Relaxed structures from a DFT study of a neutral As atom on Ge's site in H-covered Ge(110)

They can include metastable forms and reference structures, such as a clean host or a free molecule. Learned potentials proposed many of the starting structures, and made any amorphous part.

A slab (AsGe107H24, net moment 1 μB), relaxed in r2SCAN+rVV10 with the first 24 atoms held:
132
Lattice="12.0007 0 0 0 11.3144 0 0 0 32.5" pbc="T T F"
H 0 0.889 6
H 4 0.889 6
H 8.001 0.889 6
H 2 3.354 6
H 6 3.354 6
H 10.001 3.354 6
H 0 6.546 6
H 4 6.546 6
H 8.001 6.546 6
H 2 9.011 6
H 6 9.011 6
H 10.001 9.011 6
Ge 0 0 7.257
Ge 4 0 7.257
Ge 8.001 0 7.257
Ge 2 4.243 7.257
Ge 6 4.243 7.257
Ge 10.001 4.243 7.257
Ge 0 5.657 7.257
Ge 4 5.657 7.257
Ge 8.001 5.657 7.257
Ge 2 9.9 7.257
Ge 6 9.9 7.257
Ge 10.001 9.9 7.257
Ge 0 1.416 9.237
Ge 4 1.417 9.237
Ge 8.001 1.416 9.237
Ge 2 2.828 9.239
Ge 6.001 2.828 9.239
Ge 10.001 2.828 9.236
Ge 0.001 7.072 9.238
Ge 4 7.072 9.237
Ge 8 7.072 9.238
Ge 2.001 8.484 9.237
Ge 6 8.484 9.237
Ge 10.001 8.483 9.237
Ge -0.001 0 11.229
Ge 4 0.001 11.228
Ge 8.002 0 11.229
Ge 2.001 4.242 11.235
Ge 6 4.242 11.235
Ge 10.001 4.243 11.23
Ge 0.001 5.657 11.232
Ge 4 5.658 11.231
Ge 8 5.657 11.232
Ge 2 9.902 11.228
Ge 6 9.902 11.228
Ge 10.001 9.898 11.231
Ge -0.001 1.411 13.228
Ge 4 1.41 13.229
Ge 8.001 1.411 13.228
Ge 2 2.825 13.233
Ge 6 2.825 13.233
Ge 10.001 2.828 13.227
Ge 0.004 7.075 13.228
Ge 4 7.071 13.23
Ge 7.997 7.075 13.228
Ge 2.002 8.49 13.227
Ge 5.998 8.49 13.227
Ge 10.001 8.486 13.232
Ge -0.001 0.001 15.231
Ge 8.001 0.001 15.231
Ge 2.002 4.237 15.234
Ge 5.998 4.237 15.234
Ge 10.001 4.256 15.215
Ge 0.007 5.656 15.223
Ge 4 5.654 15.228
Ge 7.994 5.656 15.223
Ge 1.999 9.898 15.231
Ge 6.001 9.899 15.231
Ge 10.001 9.897 15.235
Ge 4 11.313 15.231
Ge 4 1.41 17.233
Ge 8.011 1.425 17.224
Ge 11.99 1.425 17.224
Ge 2.001 2.826 17.239
Ge 5.999 2.826 17.239
Ge 10.001 2.846 17.209
Ge 0.004 7.061 17.227
Ge 4 7.066 17.232
Ge 7.996 7.061 17.227
Ge 2.001 8.479 17.227
Ge 6 8.479 17.228
Ge 10.001 8.467 17.226
Ge 2.003 4.239 19.246
Ge 5.998 4.239 19.246
Ge 10.001 4.237 19.224
Ge 0.001 5.651 19.231
Ge 4 5.666 19.238
Ge 8 5.651 19.231
Ge 1.986 9.902 19.215
Ge 6.015 9.902 19.215
Ge 10.001 9.868 19.227
Ge 4 11.296 19.223
Ge 8.02 11.305 19.204
Ge 11.981 11.305 19.204
Ge 4 1.386 21.224
Ge 8.023 1.38 21.212
Ge 11.978 1.38 21.212
Ge 1.98 2.772 21.212
Ge 6.02 2.772 21.212
Ge 10 2.821 21.219
Ge 0.014 7.061 21.23
Ge 4 7.144 21.191
Ge 7.986 7.061 21.23
Ge 1.987 8.512 21.217
Ge 6.013 8.512 21.217
Ge 10.001 8.461 21.236
As 4 5.378 23.08
Ge 1.879 4.093 23.249
Ge 6.121 4.093 23.248
Ge 10 4.249 23.196
Ge 0.001 5.63 23.211
Ge 7.999 5.63 23.211
Ge 1.997 9.915 23.205
Ge 6.004 9.916 23.205
Ge 10.001 9.89 23.207
Ge 4 11.292 23.21
Ge 8.011 11.287 23.202
Ge 11.99 11.287 23.202
H 4 6.22 24.342
H 8.021 0.88 24.447
H 11.981 0.88 24.447
H 1.997 9.002 24.448
H 6.004 9.002 24.448
H 4 0.885 24.457
H 1.865 3.212 24.512
H 6.132 3.213 24.512
H 10 3.358 24.454
H 0.032 6.495 24.485
H 7.968 6.495 24.485
H 10 8.997 24.464

A slab (AsGe107H24, net moment 1 μB), relaxed in r2SCAN+rVV10 with the first 24 atoms held:
132
Lattice="12.0007 0 0 0 11.3144 0 0 0 32.5" pbc="T T F"
H 0 0.889 6
H 4 0.889 6
H 8.001 0.889 6
H 2 3.354 6
H 6 3.354 6
H 10.001 3.354 6
H 0 6.546 6
H 4 6.546 6
H 8.001 6.546 6
H 2 9.011 6
H 6 9.011 6
H 10.001 9.011 6
Ge 0 0 7.257
Ge 4 0 7.257
Ge 8.001 0 7.257
Ge 2 4.243 7.257
Ge 6 4.243 7.257
Ge 10.001 4.243 7.257
Ge 0 5.657 7.257
Ge 4 5.657 7.257
Ge 8.001 5.657 7.257
Ge 2 9.9 7.257
Ge 6 9.9 7.257
Ge 10.001 9.9 7.257
Ge -0.001 1.416 9.237
Ge 4 1.416 9.237
Ge 8.002 1.416 9.237
Ge 2 2.826 9.237
Ge 6.001 2.826 9.237
Ge 10.001 2.828 9.238
Ge 0 7.073 9.238
Ge 4 7.073 9.236
Ge 8 7.073 9.238
Ge 2 8.485 9.239
Ge 6 8.485 9.239
Ge 10.001 8.485 9.238
Ge -0.001 0.002 11.232
Ge 4 0.002 11.232
Ge 8.001 0.002 11.232
Ge 2.002 4.241 11.231
Ge 5.999 4.24 11.231
Ge 10.001 4.242 11.233
Ge 0.002 5.655 11.232
Ge 4 5.658 11.23
Ge 7.998 5.655 11.232
Ge 2 9.903 11.233
Ge 6 9.903 11.233
Ge 10.001 9.9 11.232
Ge 0 1.412 13.234
Ge 4 1.414 13.234
Ge 8.001 1.412 13.234
Ge 1.999 2.829 13.233
Ge 6.001 2.829 13.233
Ge 10.001 2.829 13.234
Ge 0.004 7.07 13.228
Ge 4 7.074 13.227
Ge 7.997 7.07 13.228
Ge 2.001 8.49 13.232
Ge 6 8.49 13.232
Ge 10.001 8.479 13.225
Ge 4 0.002 15.237
Ge 2.002 4.245 15.233
Ge 5.999 4.245 15.233
Ge 10.001 4.248 15.232
Ge 0.002 5.661 15.23
Ge 4 5.659 15.229
Ge 7.999 5.66 15.23
Ge 2 9.901 15.236
Ge 6.001 9.901 15.235
Ge 10.001 9.89 15.223
Ge 8.007 11.309 15.232
Ge 11.995 11.309 15.232
Ge 4 1.42 17.236
Ge 8.009 1.41 17.23
Ge 11.993 1.411 17.23
Ge 1.993 2.826 17.227
Ge 6.008 2.825 17.226
Ge 10.001 2.837 17.233
Ge 4.001 7.074 17.228
Ge 8.003 7.072 17.232
Ge 11.999 7.072 17.233
Ge 1.997 8.486 17.24
Ge 6.004 8.486 17.239
Ge 10.001 8.491 17.235
Ge 4 0.009 19.24
Ge 8.005 0.006 19.24
Ge 11.996 0.006 19.24
Ge 1.986 4.228 19.229
Ge 6.016 4.227 19.229
Ge 10.001 4.247 19.236
Ge 4.001 5.601 19.178
Ge 0.001 5.666 19.237
Ge 8 5.666 19.236
Ge 1.998 9.909 19.237
Ge 6.003 9.909 19.236
Ge 10.001 9.901 19.239
Ge 4 1.417 21.241
Ge 8.006 1.416 21.241
Ge 11.996 1.417 21.241
Ge 1.999 2.828 21.233
Ge 6.002 2.827 21.232
Ge 10.001 2.837 21.235
As 4 7.104 21.212
Ge 8.011 7.074 21.241
Ge 11.991 7.074 21.241
Ge 10.001 8.5 21.241
Ge 1.936 8.549 21.263
Ge 6.064 8.548 21.263
Ge 4 0.004 23.227
Ge 8.016 0.016 23.235
Ge 11.985 0.017 23.235
Ge 1.99 4.275 23.193
Ge 6.011 4.274 23.194
Ge 10.001 4.259 23.215
Ge 4.001 5.644 23.206
Ge 8.009 5.655 23.219
Ge 11.993 5.655 23.219
Ge 1.989 9.95 23.25
Ge 6.011 9.949 23.249
Ge 10.001 9.924 23.22
H 4.001 6.619 24.398
H 4.001 0.906 24.477
H 8.043 0.921 24.485
H 11.957 0.922 24.485
H 2.037 3.402 24.464
H 5.965 3.401 24.464
H 10.001 3.373 24.475
H 0.001 6.542 24.479
H 8 6.542 24.479
H 1.988 9.037 24.491
H 6.013 9.036 24.49
H 10.001 9.03 24.476

A slab (AsGe107H24, net moment 1 μB), relaxed in r2SCAN+rVV10 with the first 24 atoms held:
132
Lattice="12.0007 0 0 0 11.3144 0 0 0 32.5" pbc="T T F"
H 0 0.889 6
H 4 0.889 6
H 8.001 0.889 6
H 2 3.354 6
H 6 3.354 6
H 10.001 3.354 6
H 0 6.546 6
H 4 6.546 6
H 8.001 6.546 6
H 2 9.011 6
H 6 9.011 6
H 10.001 9.011 6
Ge 0 0 7.257
Ge 4 0 7.257
Ge 8.001 0 7.257
Ge 2 4.243 7.257
Ge 6 4.243 7.257
Ge 10.001 4.243 7.257
Ge 0 5.657 7.257
Ge 4 5.657 7.257
Ge 8.001 5.657 7.257
Ge 2 9.9 7.257
Ge 6 9.9 7.257
Ge 10.001 9.9 7.257
Ge 0 1.414 9.238
Ge 4.001 1.414 9.238
Ge 8.001 1.415 9.238
Ge 2 2.825 9.237
Ge 6.001 2.826 9.238
Ge 10.001 2.827 9.238
Ge 0.002 7.074 9.238
Ge 4.001 7.072 9.236
Ge 8 7.074 9.238
Ge 2.002 8.486 9.238
Ge 6 8.485 9.238
Ge 10.001 8.485 9.239
Ge 0 0.002 11.235
Ge 4.001 0 11.234
Ge 8.001 0.002 11.234
Ge 2.001 4.24 11.231
Ge 6 4.24 11.231
Ge 10.001 4.247 11.228
Ge 0.003 5.657 11.23
Ge 4.001 5.655 11.228
Ge 7.999 5.657 11.23
Ge 2 9.9 11.235
Ge 6.002 9.9 11.234
Ge 10.001 9.9 11.234
Ge 4.001 1.413 13.235
Ge 8.006 1.417 13.233
Ge 11.996 1.417 13.233
Ge 2 2.828 13.233
Ge 6.002 2.828 13.233
Ge 10.001 2.837 13.227
Ge 0.002 7.069 13.229
Ge 4.001 7.07 13.23
Ge 8 7.069 13.229
Ge 2.001 8.484 13.234
Ge 6 8.484 13.234
Ge 10.001 8.483 13.232
Ge 8.006 0.003 15.233
Ge 11.995 0.003 15.233
Ge 1.997 4.244 15.234
Ge 6.004 4.244 15.235
Ge 10.001 4.24 15.236
Ge 4.001 5.654 15.229
Ge 8.004 5.659 15.233
Ge 11.998 5.659 15.232
Ge 1.996 9.902 15.23
Ge 6.005 9.901 15.229
Ge 10.001 9.894 15.233
Ge 4.001 11.309 15.234
Ge 4 1.405 17.236
Ge 8.004 1.412 17.24
Ge 11.997 1.412 17.24
Ge 2.002 2.822 17.23
Ge 5.999 2.822 17.231
Ge 10.001 2.831 17.24
Ge -0.001 7.068 17.235
Ge 4 7.115 17.19
Ge 8.001 7.069 17.235
Ge 1.988 8.498 17.234
Ge 6.012 8.498 17.233
Ge 10.001 8.488 17.238
Ge 4 0.001 19.242
Ge 8.003 0.004 19.245
Ge 11.998 0.004 19.245
Ge 10 4.235 19.244
Ge 8.005 5.664 19.242
Ge 11.996 5.663 19.242
Ge 1.998 9.902 19.239
Ge 6.001 9.902 19.239
Ge 10 9.897 19.242
Ge 1.951 4.19 19.253
Ge 6.049 4.19 19.254
As 4 5.65 19.252
Ge 4 1.401 21.247
Ge 10.001 2.825 21.245
Ge 8.003 7.067 21.242
Ge 11.998 7.067 21.242
Ge 1.988 8.491 21.237
Ge 6.013 8.491 21.237
Ge 10 8.485 21.241
Ge 8.009 1.399 21.255
Ge 11.992 1.399 21.255
Ge 1.996 2.809 21.261
Ge 6.004 2.808 21.262
Ge 4 7.102 21.294
Ge 1.993 4.254 23.222
Ge 6.008 4.255 23.222
Ge 10.001 4.255 23.219
Ge 4 5.627 23.234
Ge 8.004 5.643 23.218
Ge 11.998 5.643 23.218
Ge 1.998 9.905 23.221
Ge 6.002 9.906 23.221
Ge 10.001 9.887 23.233
Ge 4 11.286 23.221
Ge 8.009 11.283 23.233
Ge 11.992 11.284 23.233
H 3.999 0.869 24.473
H 8.011 0.863 24.488
H 11.99 0.864 24.489
H 1.996 3.361 24.478
H 6.005 3.362 24.478
H 10.001 3.366 24.478
H 0.002 6.538 24.473
H 4 6.514 24.495
H 8 6.538 24.472
H 2.004 8.996 24.466
H 5.994 8.996 24.466
H 10.001 8.981 24.48

A slab (AsGe107H24, net moment 1 μB), relaxed in r2SCAN+rVV10 with the first 24 atoms held:
132
Lattice="12.0007 0 0 0 11.3144 0 0 0 32.5" pbc="T T F"
H 0 0.889 6
H 4 0.889 6
H 8.001 0.889 6
H 2 3.354 6
H 6 3.354 6
H 10.001 3.354 6
H 0 6.546 6
H 4 6.546 6
H 8.001 6.546 6
H 2 9.011 6
H 6 9.011 6
H 10.001 9.011 6
Ge 0 0 7.257
Ge 4 0 7.257
Ge 8.001 0 7.257
Ge 2 4.243 7.257
Ge 6 4.243 7.257
Ge 10.001 4.243 7.257
Ge 0 5.657 7.257
Ge 4 5.657 7.257
Ge 8.001 5.657 7.257
Ge 2 9.9 7.257
Ge 6 9.9 7.257
Ge 10.001 9.9 7.257
Ge 0 1.413 9.24
Ge 4 1.415 9.239
Ge 8 1.414 9.239
Ge 1.999 2.827 9.239
Ge 6.001 2.828 9.24
Ge 10.001 2.827 9.239
Ge 0.002 7.073 9.237
Ge 4 7.074 9.234
Ge 7.999 7.073 9.237
Ge 2.001 8.486 9.237
Ge 6 8.486 9.237
Ge 10.001 8.481 9.235
Ge 4 0 11.235
Ge 2 4.243 11.235
Ge 6 4.243 11.235
Ge 10 4.245 11.232
Ge 0 5.658 11.23
Ge 4 5.657 11.229
Ge 7.999 5.658 11.231
Ge 1.999 9.901 11.233
Ge 6.001 9.9 11.232
Ge 10 9.893 11.23
Ge 8.004 11.312 11.233
Ge 11.997 11.312 11.234
Ge 4 1.417 13.233
Ge 8.005 1.411 13.233
Ge 11.995 1.411 13.233
Ge 1.997 2.827 13.231
Ge 6.003 2.827 13.231
Ge 10 2.834 13.232
Ge 4 7.075 13.225
Ge 8.003 7.068 13.233
Ge 11.997 7.067 13.233
Ge 1.995 8.483 13.232
Ge 6.004 8.483 13.232
Ge 10 8.487 13.236
Ge 4 0.007 15.236
Ge 8.004 0 15.239
Ge 11.996 0 15.239
Ge 1.989 4.231 15.237
Ge 6.011 4.231 15.237
Ge 10 4.238 15.239
Ge 4 5.618 15.189
Ge 8.002 5.657 15.236
Ge 11.999 5.657 15.236
Ge 2.001 9.906 15.227
Ge 5.998 9.905 15.227
Ge 10 9.895 15.242
Ge 4 1.411 17.242
Ge 8.002 1.407 17.245
Ge 11.998 1.407 17.245
Ge 1.999 2.824 17.243
Ge 6.001 2.824 17.243
Ge 10 2.827 17.244
Ge 8.004 7.059 17.244
Ge 11.996 7.06 17.244
Ge 1.952 8.532 17.246
Ge 6.046 8.531 17.246
Ge 10 8.488 17.246
As 3.999 7.071 17.25
Ge 3.999 0.01 19.249
Ge 1.988 4.23 19.248
Ge 6.012 4.23 19.249
Ge 11.998 5.657 19.25
Ge 10 9.898 19.248
Ge 8.004 0.006 19.254
Ge 11.996 0.006 19.254
Ge 10 4.235 19.25
Ge 4 5.621 19.305
Ge 8.002 5.657 19.25
Ge 1.999 9.909 19.261
Ge 5.999 9.909 19.261
Ge 4 1.42 21.249
Ge 8.003 7.07 21.247
Ge 11.998 7.069 21.247
Ge 1.995 8.484 21.248
Ge 6.005 8.484 21.249
Ge 10 8.487 21.246
Ge 8.006 1.415 21.258
Ge 11.995 1.416 21.258
Ge 1.998 2.83 21.253
Ge 6.002 2.829 21.254
Ge 10 2.837 21.258
Ge 4 7.078 21.268
Ge 2.001 4.263 23.224
Ge 6.001 4.264 23.224
Ge 10.001 4.268 23.23
Ge 0.002 5.649 23.226
Ge 4 5.647 23.243
Ge 8 5.65 23.226
Ge 1.999 9.915 23.221
Ge 6.001 9.915 23.221
Ge 10.001 9.903 23.23
Ge 4 11.298 23.218
Ge 8.005 11.293 23.228
Ge 11.996 11.294 23.228
H -0.001 0.868 24.488
H 4 0.877 24.474
H 8.001 0.867 24.487
H 1.997 3.365 24.476
H 6.005 3.365 24.476
H 10.001 3.374 24.485
H 4.001 6.533 24.505
H 0.008 6.552 24.475
H 7.994 6.552 24.475
H 2.006 9.015 24.473
H 5.993 9.016 24.473
H 10 9.003 24.482

A slab (AsGe107H24, net moment 1 μB), relaxed in r2SCAN+rVV10 with the first 24 atoms held:
132
Lattice="12.0007 0 0 0 11.3144 0 0 0 32.5" pbc="T T F"
H 0 0.889 6
H 4 0.889 6
H 8.001 0.889 6
H 2 3.354 6
H 6 3.354 6
H 10.001 3.354 6
H 0 6.546 6
H 4 6.546 6
H 8.001 6.546 6
H 2 9.011 6
H 6 9.011 6
H 10.001 9.011 6
Ge 0 0 7.257
Ge 4 0 7.257
Ge 8.001 0 7.257
Ge 2 4.243 7.257
Ge 6 4.243 7.257
Ge 10.001 4.243 7.257
Ge 0 5.657 7.257
Ge 4 5.657 7.257
Ge 8.001 5.657 7.257
Ge 2 9.9 7.257
Ge 6 9.9 7.257
Ge 10.001 9.9 7.257
Ge 4 1.418 9.238
Ge 8.004 1.415 9.238
Ge 11.997 1.414 9.238
Ge 1.998 2.826 9.236
Ge 6.002 2.826 9.236
Ge 10.001 2.831 9.238
Ge 4 7.078 9.233
Ge 8.004 7.07 9.24
Ge 11.998 7.07 9.24
Ge 1.996 8.483 9.239
Ge 6.005 8.482 9.239
Ge 10.001 8.487 9.241
Ge 4.001 0.007 11.235
Ge 8.005 0.003 11.236
Ge 11.997 0.002 11.237
Ge 1.988 4.23 11.237
Ge 6.012 4.23 11.237
Ge 10.001 4.237 11.239
Ge 4 5.617 11.19
Ge 8.002 5.657 11.236
Ge 11.999 5.656 11.235
Ge 2.001 9.907 11.227
Ge 6.001 9.907 11.227
Ge 10.001 9.896 11.24
Ge 4.001 1.411 13.242
Ge 8.003 1.407 13.243
Ge 11.999 1.407 13.243
Ge 1.999 2.823 13.242
Ge 6.002 2.824 13.242
Ge 10.001 2.827 13.243
As 4.001 7.072 13.242
Ge 8.005 7.059 13.243
Ge 11.997 7.059 13.242
Ge 1.953 8.531 13.243
Ge 6.049 8.533 13.243
Ge 10.001 8.486 13.242
Ge 4 0.008 15.249
Ge 8.005 0.002 15.25
Ge 11.996 0.001 15.249
Ge 1.989 4.231 15.247
Ge 6.011 4.232 15.247
Ge 10 4.237 15.248
Ge 10.001 9.895 15.246
Ge 4 5.62 15.3
Ge 8.002 5.657 15.251
Ge 11.999 5.657 15.25
Ge 2.001 9.907 15.26
Ge 6 9.907 15.26
Ge 4 1.418 17.252
Ge 8.006 1.413 17.255
Ge 11.995 1.413 17.255
Ge 1.998 2.829 17.254
Ge 6.003 2.83 17.254
Ge 10.001 2.836 17.257
Ge 4 7.076 17.265
Ge 8.003 7.069 17.253
Ge 11.998 7.068 17.253
Ge 1.996 8.484 17.254
Ge 6.004 8.485 17.254
Ge 10 8.488 17.251
Ge 4 0.001 19.249
Ge 2 4.245 19.251
Ge 6 4.245 19.251
Ge 10.001 4.248 19.255
Ge 0.001 5.662 19.257
Ge 4 5.661 19.264
Ge 7.999 5.662 19.257
Ge 1.999 9.899 19.255
Ge 6.001 9.899 19.255
Ge 10 9.892 19.259
Ge 8.004 11.313 19.254
Ge 11.997 11.313 19.254
Ge -0.001 1.414 21.249
Ge 4 1.416 21.245
Ge 8.001 1.414 21.249
Ge 2 2.829 21.245
Ge 6.001 2.829 21.246
Ge 10.001 2.829 21.248
Ge 0.003 7.073 21.255
Ge 4 7.075 21.266
Ge 7.998 7.073 21.255
Ge 2.001 8.49 21.256
Ge 6 8.49 21.256
Ge 10.001 8.483 21.257
Ge 2.002 4.253 23.223
Ge 5.999 4.254 23.223
Ge 10.001 4.257 23.222
Ge 0.002 5.638 23.224
Ge 4 5.64 23.236
Ge 7.999 5.638 23.224
Ge 2 9.923 23.226
Ge 6.001 9.923 23.226
Ge 10.001 9.918 23.227
Ge 4 11.306 23.222
Ge 8.002 11.304 23.226
Ge 11.999 11.305 23.226
H 4 0.894 24.472
H 8.006 0.887 24.479
H 11.996 0.888 24.48
H 1.999 3.352 24.474
H 6.002 3.353 24.473
H 10.001 3.361 24.476
H 0.003 6.532 24.479
H 4 6.52 24.501
H 7.998 6.532 24.479
H 2.003 9.027 24.48
H 5.997 9.028 24.48
H 10.001 9.027 24.484

A slab (AsGe107H23), relaxed in r2SCAN+rVV10 with the first 24 atoms held:
131
Lattice="12.0007 0 0 0 11.3144 0 0 0 32.5" pbc="T T F"
H 0 0.889 6
H 4 0.889 6
H 8.001 0.889 6
H 2 3.354 6
H 6 3.354 6
H 10.001 3.354 6
H 0 6.546 6
H 4 6.546 6
H 8.001 6.546 6
H 2 9.011 6
H 6 9.011 6
H 10.001 9.011 6
Ge 0 0 7.257
Ge 4 0 7.257
Ge 8.001 0 7.257
Ge 2 4.243 7.257
Ge 6 4.243 7.257
Ge 10.001 4.243 7.257
Ge 0 5.657 7.257
Ge 4 5.657 7.257
Ge 8.001 5.657 7.257
Ge 2 9.9 7.257
Ge 6 9.9 7.257
Ge 10.001 9.9 7.257
Ge 0 1.416 9.237
Ge 4 1.416 9.237
Ge 8.001 1.415 9.237
Ge 2 2.827 9.236
Ge 6.001 2.827 9.236
Ge 10.001 2.827 9.237
Ge -0.001 7.073 9.237
Ge 4 7.073 9.237
Ge 8.001 7.073 9.237
Ge 2 8.485 9.237
Ge 6 8.485 9.238
Ge 10 8.485 9.237
Ge 0 0.001 11.231
Ge 4 0 11.23
Ge 8 0 11.231
Ge 2 4.244 11.229
Ge 6 4.244 11.229
Ge 10.001 4.243 11.231
Ge 0 5.658 11.23
Ge 4 5.658 11.23
Ge 8.001 5.658 11.23
Ge 2 9.9 11.231
Ge 6 9.9 11.231
Ge 10.001 9.9 11.231
Ge 0 1.415 13.229
Ge 4 1.415 13.228
Ge 8 1.415 13.23
Ge 2 2.831 13.226
Ge 6.001 2.83 13.226
Ge 10 2.83 13.23
Ge -0.001 7.071 13.229
Ge 4 7.072 13.229
Ge 8.001 7.071 13.229
Ge 2 8.486 13.229
Ge 6.001 8.486 13.23
Ge 10.001 8.486 13.229
Ge -0.001 0.001 15.229
Ge 4 0 15.226
Ge 8.001 0 15.229
Ge 1.999 4.245 15.225
Ge 6.001 4.245 15.224
Ge 10.001 4.24 15.232
Ge 4 5.659 15.23
Ge 8.002 5.659 15.23
Ge 11.999 5.659 15.23
Ge 1.999 9.9 15.228
Ge 6 9.9 15.229
Ge 10 9.9 15.228
Ge 0.001 1.41 17.231
Ge 4 1.413 17.225
Ge 7.999 1.41 17.231
Ge 1.998 2.826 17.218
Ge 6.001 2.826 17.218
Ge 10 2.827 17.233
Ge 4 7.076 17.23
Ge 8.003 7.074 17.229
Ge 11.998 7.074 17.229
Ge 1.998 8.488 17.229
Ge 6.002 8.488 17.228
Ge 10 8.495 17.234
Ge 0.007 0.008 19.24
Ge 7.992 0.008 19.24
Ge 1.997 4.24 19.212
Ge 6.003 4.24 19.211
Ge 10 4.244 19.229
Ge 4 5.646 19.218
Ge -0.001 5.661 19.228
Ge 8.001 5.661 19.227
Ge 2.003 9.893 19.233
Ge 5.997 9.893 19.233
Ge 10 9.912 19.235
Ge 4 11.311 19.222
Ge 0.009 1.432 21.237
Ge 4 1.408 21.215
Ge 7.992 1.432 21.236
Ge 2.02 2.842 21.212
Ge 5.981 2.842 21.212
Ge 10 2.836 21.228
Ge 4 7.034 21.233
Ge 8.002 7.076 21.223
Ge 11.999 7.076 21.224
Ge 2.008 8.473 21.229
Ge 5.992 8.473 21.229
Ge 10.001 8.491 21.224
Ge 2.089 4.327 23.148
Ge 5.912 4.327 23.148
Ge 10.001 4.267 23.2
Ge 0.024 5.647 23.196
Ge 7.978 5.647 23.195
Ge 2.003 9.911 23.197
Ge 5.998 9.911 23.197
Ge 10 9.923 23.196
Ge 0.005 11.301 23.199
Ge 4 11.298 23.194
Ge 7.995 11.301 23.197
As 4.001 5.858 23.386
H 4.001 0.882 24.445
H 2.158 3.462 24.424
H 5.844 3.462 24.423
H 0.025 6.546 24.447
H 7.977 6.547 24.446
H 0.009 0.874 24.459
H 7.99 0.873 24.458
H 10.001 3.37 24.454
H 2.002 9.025 24.457
H 5.998 9.026 24.457
H 10 9.029 24.452
